Relaxed structures: Fr2NaTlCl6

In Fr2NaTlCl6, one Na atom in 4 was replaced by Li or Hg. All runs used one cell of 40 atoms, in which the atoms and the lattice relaxed.

Fr2NaTlCl6 (Fm-3m), relaxed in r2SCAN+D4:
{"group": "Fm-3m", "cell": {"a": 10.701}, "sites": [["Cl", "24e", 0, 0, 0.257], ["Fr", "8c", 0.25, 0.25, 0.25], ["Na", "4a", 0, 0, 0], ["Tl", "4b", 0, 0, 0.5]]}

Fr2NaTlCl6 (Fm-3m), relaxed in r2SCANh:
{"group": "Fm-3m", "cell": {"a": 10.739}, "sites": [["Cl", "24e", 0, 0, 0.2584], ["Fr", "8c", 0.25, 0.25, 0.25], ["Na", "4a", 0, 0, 0], ["Tl", "4b", 0, 0, 0.5]]}

Li substituting for Na in Fr2NaTlCl6 (Fm-3m), 1 in 4, relaxed in r2SCAN:
{"group": "Pm-3m", "cell": {"a": 10.704}, "sites": [["Cl", "6e", 0, 0, 0.2527], ["Cl", "6f", 0.257, 0.5, 0.5], ["Cl", "12h", 0, 0.2421, 0.5], ["Fr", "8g", 0.249, 0.249, 0.249], ["Li", "1a", 0, 0, 0], ["Na", "3c", 0, 0.5, 0.5], ["Tl", "1b", 0.5, 0.5, 0.5], ["Tl", "3d", 0, 0, 0.5]]}

Li substituting for Na in Fr2NaTlCl6 (Fm-3m), 1 in 4, relaxed in PBEsol:
{"group": "Pm-3m", "cell": {"a": 10.609}, "sites": [["Cl", "6e", 0, 0, 0.252], ["Cl", "6f", 0.2563, 0.5, 0.5], ["Cl", "12h", 0, 0.2429, 0.5], ["Fr", "8g", 0.2489, 0.2489, 0.2489], ["Li", "1a", 0, 0, 0], ["Na", "3c", 0, 0.5, 0.5], ["Tl", "1b", 0.5, 0.5, 0.5], ["Tl", "3d", 0, 0, 0.5]]}

Li substituting for Na in Fr2NaTlCl6 (Fm-3m), 1 in 4, relaxed in r2SCAN+D4:
{"group": "Pm-3m", "cell": {"a": 10.647}, "sites": [["Cl", "6e", 0, 0, 0.2516], ["Cl", "6f", 0.2562, 0.5, 0.5], ["Cl", "12h", 0, 0.2429, 0.5], ["Fr", "8g", 0.2487, 0.2487, 0.2487], ["Li", "1a", 0, 0, 0], ["Na", "3c", 0, 0.5, 0.5], ["Tl", "1b", 0.5, 0.5, 0.5], ["Tl", "3d", 0, 0, 0.5]]}

Li substituting for Na in Fr2NaTlCl6 (Fm-3m), 1 in 4, relaxed in r2SCANh:
{"group": "Pm-3m", "cell": {"a": 10.684}, "sites": [["Cl", "6e", 0, 0, 0.2532], ["Cl", "6f", 0.2575, 0.5, 0.5], ["Cl", "12h", 0, 0.2416, 0.5], ["Fr", "8g", 0.2487, 0.2487, 0.2487], ["Li", "1a", 0, 0, 0], ["Na", "3c", 0, 0.5, 0.5], ["Tl", "1b", 0.5, 0.5, 0.5], ["Tl", "3d", 0, 0, 0.5]]}

Li substituting for Na in Fr2NaTlCl6 (Fm-3m), 1 in 4, relaxed in HSE06:
{"group": "Pm-3m", "cell": {"a": 10.777}, "sites": [["Cl", "6e", 0, 0, 0.2551], ["Cl", "6f", 0.2594, 0.5, 0.5], ["Cl", "12h", 0, 0.2396, 0.5], ["Fr", "8g", 0.2487, 0.2487, 0.2487], ["Li", "1a", 0, 0, 0], ["Na", "3c", 0, 0.5, 0.5], ["Tl", "1b", 0.5, 0.5, 0.5], ["Tl", "3d", 0, 0, 0.5]]}

Hg substituting for Na in Fr2NaTlCl6 (Fm-3m), 1 in 4, relaxed in r2SCAN:
{"group": "Pm-3m", "cell": {"a": 10.778}, "sites": [["Cl", "6e", 0, 0, 0.2514], ["Cl", "6f", 0.258, 0.5, 0.5], ["Cl", "12h", 0, 0.2438, 0.5], ["Fr", "8g", 0.2515, 0.2515, 0.2515], ["Hg", "1a", 0, 0, 0], ["Na", "3c", 0, 0.5, 0.5], ["Tl", "1b", 0.5, 0.5, 0.5], ["Tl", "3d", 0, 0, 0.5]]}

Hg substituting for Na in Fr2NaTlCl6 (Fm-3m), 1 in 4, relaxed in PBEsol:
{"group": "Pm-3m", "cell": {"a": 10.683}, "sites": [["Cl", "6e", 0, 0, 0.2505], ["Cl", "6f", 0.2574, 0.5, 0.5], ["Cl", "12h", 0, 0.2442, 0.5], ["Fr", "8g", 0.251, 0.251, 0.251], ["Hg", "1a", 0, 0, 0], ["Na", "3c", 0, 0.5, 0.5], ["Tl", "1b", 0.5, 0.5, 0.5], ["Tl", "3d", 0, 0, 0.5]]}

Hg substituting for Na in Fr2NaTlCl6 (Fm-3m), 1 in 4, relaxed in r2SCAN+D4:
{"group": "Pm-3m", "cell": {"a": 10.725}, "sites": [["Cl", "6e", 0, 0, 0.2513], ["Cl", "6f", 0.2574, 0.5, 0.5], ["Cl", "12h", 0, 0.2447, 0.5], ["Fr", "8g", 0.2514, 0.2514, 0.2514], ["Hg", "1a", 0, 0, 0], ["Na", "3c", 0, 0.5, 0.5], ["Tl", "1b", 0.5, 0.5, 0.5], ["Tl", "3d", 0, 0, 0.5]]}

Hg substituting for Na in Fr2NaTlCl6 (Fm-3m), 1 in 4, relaxed in HSE06:
{"group": "Pm-3m", "cell": {"a": 10.84}, "sites": [["Cl", "6e", 0, 0, 0.2523], ["Cl", "6f", 0.2603, 0.5, 0.5], ["Cl", "12h", 0, 0.2415, 0.5], ["Fr", "8g", 0.2518, 0.2518, 0.2518], ["Hg", "1a", 0, 0, 0], ["Na", "3c", 0, 0.5, 0.5], ["Tl", "1b", 0.5, 0.5, 0.5], ["Tl", "3d", 0, 0, 0.5]]}
